Relaxed point defects in ZrO2 (P21/c)

Each is one defect in a periodic cell, named by the atoms that it adds and removes. Nearby atoms may have rearranged, and its site needn't be the most stable one. Unless it was free, the lattice is the bulk crystal's, which may come from another functional.

Sr in place of one Zr atom (O48SrZr23, charge +1, atomic moments summing to 0.9 μB), loosely relaxed in r2SCAN:
72
Lattice="6.0163 -5.2254 -5.2712 6.0163 5.2254 -5.2712 3.4307 0 10.5131" pbc="T T T"
O 8.423 0.777 -6.987
Zr 10.174 -0.256 -6.78
Zr 7.295 2.409 -6.375
O 9.008 -1.827 -5.955
O 10.88 1.259 -5.317
O 6.103 3.786 -5.309
O 6.281 -1.328 -5.157
O 11.444 -1.23 -5.146
O 8.038 1.913 -4.316
Zr 9.912 2.722 -4.252
Zr 10.017 -2.319 -4.153
Zr 6.925 0.176 -3.757
Zr 12.109 0.241 -3.712
O 8.658 -0.956 -3.456
O 5.35 1.237 -2.788
O 10.503 1.344 -2.741
O 5.141 -3.818 -2.593
O 5.869 -1.357 -2.553
O 11.022 -1.29 -2.518
O 5.59 3.682 -2.425
O 7.678 0.818 -1.834
O 2.516 0.884 -1.791
O 12.84 0.913 -1.822
O 7.783 -4.262 -1.74
Zr 14.555 -0.224 -1.555
Zr 4.277 -0.217 -1.537
Zr 9.407 -0.228 -1.53
Zr 6.477 -2.835 -1.125
Zr 6.535 2.347 -1.145
O 8.245 3.521 -0.98
O 3.053 -1.765 -0.811
O 8.219 -1.728 -0.818
O 5.01 1.287 -0.144
O 10.049 1.288 -0.139
O 5.423 -1.279 0.068
O 10.525 -1.251 0.113
O 7.196 -3.442 0.825
O 2.655 1.151 0.777
O 12.362 1.742 0.807
O 7.256 1.771 0.815
Zr 8.932 -2.375 1.076
Zr 8.981 2.825 1.07
O 3.126 -0.043 1.197
Zr 6.041 0.227 1.511
Zr 11.188 0.229 1.512
Sr 0.748 0.042 1.597
O 7.738 -0.869 1.81
O 12.88 -0.893 1.824
O 7.819 4.373 1.782
O 9.632 -3.889 2.465
O 9.602 1.36 2.486
O 4.543 1.438 2.571
O 10.061 -1.352 2.707
O 4.774 -1.324 2.672
O 10.135 3.881 2.701
O 6.791 0.87 3.45
Zr 8.497 -0.217 3.735
Zr 3.439 -0.091 3.833
Zr 10.685 -2.799 4.031
Zr 5.597 -2.818 4.15
Zr 5.633 2.431 4.179
O 7.308 -1.711 4.456
O 7.255 3.554 4.454
O 9.217 -3.882 5.053
O 9.209 1.195 5.141
O 4.056 1.291 5.195
O 4.537 -1.25 5.363
O 6.369 1.706 6.073
Zr 8.107 -2.426 6.375
Zr 8.063 2.763 6.355
Zr 5.2 0.187 6.809
O 6.93 -0.896 7.099

Sr in place of one Zr atom (O96SrZr47, charge -2), relaxed in r2SCAN:
144
Lattice="-4.2926 10.4509 -5.2517 -4.2926 -10.4509 -5.2517 -6.8782 0 10.5326" pbc="T T T"
Sr -7.676 0.137 -9.009
O -8.927 -1.487 -7.697
O -6.927 -4.361 -7.067
Zr -10.344 -0.212 -6.77
O -6.868 0.893 -6.844
Zr -8.125 -2.857 -6.35
Zr -8.117 2.366 -6.341
O -6.388 -1.767 -6.066
O -6.382 3.501 -6.056
O -4.632 -9.093 -5.498
O -4.527 -3.947 -5.371
O -4.542 6.442 -5.372
O -9.696 1.248 -5.304
O -4.499 1.278 -5.342
O -9.206 -1.276 -5.106
O -7.365 -3.495 -4.412
O -7.384 6.959 -4.436
O -7.4 1.795 -4.35
Zr -5.632 -2.395 -4.159
Zr -5.657 8.034 -4.165
Zr -5.595 -7.648 -4.146
Zr -10.776 -2.393 -4.136
Zr -5.629 2.828 -4.15
Zr -8.532 -5.025 -3.719
Zr -3.379 -5.002 -3.731
Zr -8.551 0.22 -3.708
Zr -3.391 0.225 -3.731
Zr -8.544 5.433 -3.727
Zr -3.387 5.436 -3.741
O -6.8 -6.11 -3.439
O -11.95 -0.871 -3.42
O -6.814 -0.864 -3.448
O -6.805 4.364 -3.442
O -4.973 6.504 -2.761
O -10.107 -3.886 -2.735
O -4.972 -3.882 -2.749
O -10.128 1.344 -2.701
O -4.982 1.337 -2.739
O -5.114 -9.012 -2.613
O -4.44 -6.548 -2.519
O -9.637 -1.351 -2.489
O -4.497 -1.347 -2.523
O -9.62 3.875 -2.509
O -4.484 3.86 -2.514
O -7.786 -4.375 -1.796
O -2.637 -4.346 -1.807
O -7.806 0.844 -1.771
O -12.948 0.854 -1.774
O -2.658 0.869 -1.821
O -7.791 6.091 -1.797
Zr -6.043 -5.464 -1.531
Zr -11.216 -0.228 -1.49
Zr -6.056 -0.219 -1.523
Zr -6.054 5 -1.528
Zr -8.963 -2.844 -1.096
Zr -3.841 -2.835 -1.113
Zr -8.974 2.388 -1.082
Zr -3.815 2.392 -1.098
Zr -8.961 7.624 -1.088
O -7.228 -6.985 -0.816
O -7.231 -1.761 -0.826
O -12.401 -1.747 -0.792
O -2.191 -1.701 -0.825
O -7.233 3.466 -0.822
O -2.115 3.514 -0.817
O -7.249 8.711 -0.792
O -10.518 -3.986 -0.111
O -5.411 -3.97 -0.114
O -10.543 1.261 -0.085
O -5.4 1.265 -0.114
O -10.538 6.502 -0.094
O -5.4 6.485 -0.11
O -10.051 -6.506 0.131
O -4.916 -6.498 0.117
O -10.045 -1.28 0.125
O -4.93 -1.269 0.115
O -10.03 3.971 0.121
O -4.917 3.955 0.116
O -8.216 -8.702 0.841
O -13.382 -3.479 0.841
O -8.22 -3.476 0.834
O -8.222 1.745 0.839
O -3.081 1.757 0.829
O -13.348 1.96 0.79
O -8.215 6.964 0.839
Zr -6.477 -7.628 1.117
Zr -11.6 -2.416 1.133
Zr -6.485 -2.396 1.109
Zr -11.638 2.847 1.101
Zr -6.487 2.824 1.107
Zr -9.387 -5.018 1.54
Zr -4.247 0.217 1.522
Zr -9.41 0.208 1.559
Zr -9.397 5.444 1.55
O -7.641 -6.075 1.792
O -7.64 -0.851 1.803
O -2.529 -0.856 1.791
O -12.779 4.423 1.809
O -7.658 4.354 1.813
O -12.565 -0.915 1.91
O -10.965 -3.894 2.536
O -5.81 -3.878 2.514
O -5.826 1.348 2.513
O -10.966 6.583 2.537
O -10.957 1.358 2.551
O -5.334 -1.352 2.744
O -5.336 3.873 2.749
O -10.477 9.113 2.72
O -10.487 -6.563 2.757
O -10.322 -1.363 2.797
O -10.479 3.894 2.772
O -8.627 -4.347 3.451
O -3.539 0.831 3.472
O -8.624 0.878 3.467
O -8.638 6.082 3.466
Zr -6.889 -5.431 3.733
Zr -6.901 -0.218 3.736
Zr -6.911 4.999 3.738
Zr -12.072 -5.446 3.756
Zr -12.061 -0.227 3.773
Zr -12.076 4.994 3.752
Zr -9.818 -8.045 4.182
Zr -9.809 -2.835 4.175
Zr -9.828 2.392 4.175
Zr -4.671 2.387 4.157
Zr -9.853 7.622 4.17
O -8.048 -6.941 4.381
O -8.062 -1.747 4.455
O -8.085 3.478 4.451
O -6.241 1.268 5.141
O -11.061 9.023 5.229
O -10.931 -6.463 5.379
O -10.929 -1.269 5.397
O -5.75 -1.263 5.372
O -10.91 3.938 5.394
O -9.072 -3.465 6.103
O -9.057 1.735 6.096
Zr -7.33 -2.385 6.371
Zr -7.334 2.828 6.376
Zr -5.104 0.216 6.79
O -8.532 -0.869 7.075
O -8.525 4.347 7.082
O -6.667 1.337 7.746
Zr -7.786 -0.221 8.994

Sr in place of one Zr atom (O96SrZr47), loosely relaxed in r2SCAN:
144
Lattice="-4.2926 10.4509 -5.2517 -4.2926 -10.4509 -5.2517 -6.8782 0 10.5326" pbc="T T T"
Sr -7.645 0.073 -9.063
O -8.907 -1.452 -7.715
O -6.93 -4.324 -7.071
O -6.649 1.099 -7.105
Zr -10.356 -0.203 -6.768
Zr -8.145 -2.83 -6.356
Zr -8.135 2.474 -6.39
O -6.41 -1.638 -6.097
O -6.431 3.603 -5.994
O -4.502 -9.073 -5.487
O -4.538 -3.957 -5.368
O -4.547 6.441 -5.36
O -4.49 1.235 -5.346
O -9.694 1.276 -5.318
O -9.212 -1.258 -5.113
O -7.323 1.676 -4.523
O -7.353 -3.481 -4.448
O -7.389 6.926 -4.438
Zr -5.643 -2.376 -4.154
Zr -5.64 2.827 -4.155
Zr -5.683 8.033 -4.158
Zr -5.605 -7.636 -4.132
Zr -10.786 -2.371 -4.133
Zr -8.541 -5.005 -3.733
Zr -3.393 -4.983 -3.728
Zr -8.553 0.229 -3.722
Zr -3.395 0.221 -3.712
Zr -8.564 5.425 -3.697
Zr -3.408 5.439 -3.742
O -6.823 -6.111 -3.439
O -6.835 -0.884 -3.424
O -11.965 -0.844 -3.398
O -6.857 4.293 -3.389
O -4.988 6.516 -2.751
O -10.12 -3.879 -2.742
O -4.989 -3.848 -2.744
O -10.138 1.337 -2.689
O -4.974 1.345 -2.734
O -5.06 -9.016 -2.622
O -4.494 -6.48 -2.514
O -9.648 -1.339 -2.493
O -4.506 -1.325 -2.52
O -9.661 3.862 -2.464
O -4.484 3.875 -2.513
O -7.8 -4.347 -1.816
O -2.642 -4.316 -1.825
O -7.789 0.894 -1.812
O -2.628 0.898 -1.83
O -7.791 6.099 -1.797
O -13.019 0.847 -1.659
Zr -6.084 -5.433 -1.52
Zr -11.233 -0.214 -1.474
Zr -6.067 -0.216 -1.515
Zr -6.061 4.994 -1.518
Zr -8.972 -2.817 -1.105
Zr -3.86 -2.826 -1.105
Zr -8.983 2.377 -1.06
Zr -3.814 2.4 -1.099
Zr -8.976 7.609 -1.084
O -7.257 -6.947 -0.773
O -12.398 -1.765 -0.806
O -7.245 -1.746 -0.804
O -2.223 -1.677 -0.808
O -7.266 3.486 -0.786
O -2.092 3.516 -0.814
O -7.265 8.723 -0.781
O -12.461 3.345 -0.624
O -10.52 -3.97 -0.118
O -5.425 -3.971 -0.096
O -5.39 1.275 -0.112
O -10.546 6.466 -0.085
O -5.403 6.501 -0.11
O -10.594 1.27 -0.037
O -10.056 -6.489 0.123
O -4.916 -6.509 0.126
O -10.042 -1.278 0.119
O -4.938 -1.269 0.124
O -4.92 3.96 0.114
O -10.081 3.942 0.179
O -8.214 -3.501 0.844
O -8.219 1.725 0.836
O -3.048 1.732 0.81
O -8.227 -8.71 0.861
O -13.408 -3.436 0.864
O -8.227 6.98 0.853
Zr -6.49 -7.646 1.126
Zr -11.607 -2.437 1.107
Zr -6.478 -2.41 1.125
Zr -6.484 2.827 1.112
Zr -11.577 2.861 1.262
Zr -9.385 -5.012 1.528
Zr -9.377 0.187 1.549
Zr -4.25 0.219 1.524
Zr -9.385 5.461 1.561
O -7.632 -0.866 1.81
O -2.54 -0.867 1.814
O -12.45 -0.817 1.836
O -7.667 4.353 1.817
O -12.771 4.453 1.792
O -7.712 -6.171 1.907
O -13.472 2.106 2.334
O -10.952 -3.897 2.531
O -5.857 -3.924 2.549
O -5.825 1.341 2.512
O -10.963 6.587 2.546
O -10.887 1.344 2.579
O -10.533 -6.554 2.716
O -5.327 -1.373 2.748
O -5.336 3.876 2.742
O -10.297 -1.381 2.828
O -10.494 3.885 2.787
O -8.662 -4.441 3.506
O -8.613 0.853 3.484
O -3.526 0.863 3.463
O -8.649 6.068 3.48
Zr -6.891 -0.226 3.739
Zr -6.901 5.012 3.728
Zr -6.946 -5.51 3.804
Zr -12.111 -5.415 3.753
Zr -11.885 -0.302 3.757
Zr -12.095 5.031 3.766
Zr -9.94 -7.984 4.028
Zr -9.779 -2.875 4.195
Zr -9.808 2.379 4.199
Zr -4.68 2.392 4.162
Zr -9.856 7.622 4.167
O -8.04 -1.788 4.447
O -8.083 3.476 4.435
O -6.241 1.267 5.135
O -11.089 9.012 5.211
O -10.892 -6.499 5.388
O -10.896 -1.309 5.405
O -5.752 -1.265 5.381
O -10.925 3.921 5.396
O -9.075 -3.464 6.111
O -9.063 1.733 6.094
Zr -7.36 2.842 6.335
Zr -7.327 -2.393 6.374
Zr -5.115 0.205 6.79
O -8.537 -0.882 7.087
O -8.54 4.372 7.069
O -6.689 1.352 7.713
O -6.191 -1.332 7.973
Zr -7.799 -0.239 8.985

Sr in place of one Zr atom (O96SrZr47, charge +2), loosely relaxed in r2SCAN:
144
Lattice="-4.2926 10.4509 -5.2517 -4.2926 -10.4509 -5.2517 -6.8782 0 10.5326" pbc="T T T"
O -8.862 -1.444 -7.719
O -6.907 -4.335 -7.068
O -6.932 0.86 -6.951
Zr -10.391 -0.35 -6.761
Zr -8.121 -2.852 -6.336
Zr -7.988 2.432 -6.287
O -6.399 -1.713 -6.054
O -6.324 3.5 -5.989
O -9.618 1.26 -5.548
O -4.534 -3.952 -5.364
O -4.532 6.445 -5.366
O -4.643 -9.193 -5.3
O -4.501 1.331 -5.241
O -9.235 -1.289 -5.096
O -7.371 -3.485 -4.409
O -7.379 6.925 -4.43
O -7.359 1.781 -4.347
Zr -5.711 -7.513 -4.236
Zr -10.782 -2.42 -4.095
Zr -5.633 -2.426 -4.115
Zr -5.605 2.868 -4.06
Zr -5.666 8.032 -4.147
O -4.753 -9.315 -3.81
Zr -8.562 -5.005 -3.716
Zr -3.374 -5.041 -3.704
Zr -8.519 0.197 -3.741
Zr -3.373 0.221 -3.66
Zr -8.552 5.435 -3.707
Zr -3.407 5.426 -3.707
O -6.833 -6.062 -3.421
O -6.798 -0.863 -3.445
O -6.811 4.368 -3.407
O -12.012 -0.961 -3.333
O -10.107 1.304 -2.784
O -10.11 -3.899 -2.72
O -4.966 -3.943 -2.734
O -4.974 1.343 -2.681
O -4.977 6.516 -2.737
O -4.538 -6.74 -2.51
O -9.626 -1.355 -2.496
O -4.519 -1.377 -2.477
O -9.608 3.85 -2.502
O -4.471 3.887 -2.491
O -7.778 -4.38 -1.789
O -2.657 -4.4 -1.792
O -7.815 0.821 -1.775
O -12.898 0.897 -1.804
O -2.644 0.87 -1.78
O -7.804 6.104 -1.776
Zr -6.058 -5.481 -1.501
Zr -11.183 -0.228 -1.506
Zr -6.056 -0.225 -1.495
Zr -6.076 5.022 -1.498
Zr -3.871 -2.869 -1.08
Zr -8.901 -2.839 -1.115
Zr -8.944 2.384 -1.105
Zr -3.854 2.386 -1.085
Zr -9 7.612 -1.072
O -2.112 3.528 -0.864
O -7.253 -6.97 -0.788
O -7.219 -1.768 -0.809
O -2.223 -1.735 -0.798
O -7.222 3.454 -0.809
O -7.295 8.736 -0.733
O -12.543 -1.574 -0.619
O -10.465 -4.08 -0.145
O -5.436 -3.985 -0.084
O -10.527 1.251 -0.099
O -5.421 1.259 -0.082
O -10.555 6.499 -0.079
O -5.409 6.498 -0.098
O -10.034 -6.552 0.147
O -4.891 -6.503 0.125
O -10.068 -1.349 0.121
O -10.023 3.967 0.136
O -4.919 3.961 0.125
O -4.942 -1.28 0.151
O -8.161 -8.795 0.799
O -8.225 -3.496 0.841
Zr -11.575 -2.742 0.849
O -8.213 1.744 0.839
O -3.111 1.772 0.807
O -13.308 1.86 0.784
O -8.219 6.94 0.839
O -13.47 -3.363 0.903
Zr -6.455 -7.655 1.081
Zr -6.499 -2.401 1.139
Zr -11.624 2.84 1.133
Zr -6.466 2.811 1.118
Sr -13.977 -0.274 1.417
Zr -4.254 0.211 1.539
Zr -9.397 0.265 1.52
Zr -9.317 -5.084 1.557
Zr -9.388 5.436 1.563
O -7.615 -6.133 1.821
O -7.716 -0.889 1.835
O -7.668 4.332 1.832
O -2.584 -0.942 1.851
O -12.81 4.355 1.862
O -11.774 -1.145 2.205
O -5.828 -3.885 2.543
O -10.91 -3.841 2.523
O -10.98 6.565 2.543
O -5.826 1.317 2.557
O -11.003 1.369 2.6
O -5.327 3.848 2.747
O -10.471 -6.558 2.762
O -5.372 -1.347 2.773
O -10.462 3.907 2.799
O -10.471 -1.182 2.9
O -8.653 0.889 3.448
O -3.421 0.908 3.393
O -8.617 -4.385 3.478
O -8.598 6.138 3.515
Zr -12.055 -5.425 3.723
Zr -6.903 4.922 3.712
Zr -6.846 -5.45 3.755
Zr -6.935 -0.213 3.753
Zr -12.054 5.005 3.77
Zr -12.106 -0.089 4.054
Zr -9.917 7.616 4.14
Zr -9.739 -8.026 4.225
Zr -9.801 -2.923 4.23
Zr -9.81 2.416 4.202
Zr -4.664 2.352 4.177
O -8.043 -6.937 4.419
O -8.164 -1.722 4.473
O -8.077 3.454 4.474
O -6.251 1.249 5.202
O -11.093 9.03 5.228
O -10.937 -6.473 5.375
O -5.801 -1.277 5.382
O -10.892 3.944 5.433
O -10.947 -1.258 5.479
O -9.068 -3.541 6.089
O -9.039 1.709 6.119
Zr -7.333 -2.405 6.363
Zr -7.322 2.808 6.416
Zr -5.112 0.21 6.835
O -8.485 4.409 7.044
O -8.569 -0.94 7.123
O -6.696 1.33 7.893
O -6.213 -1.361 7.972
Zr -7.839 -0.313 8.993
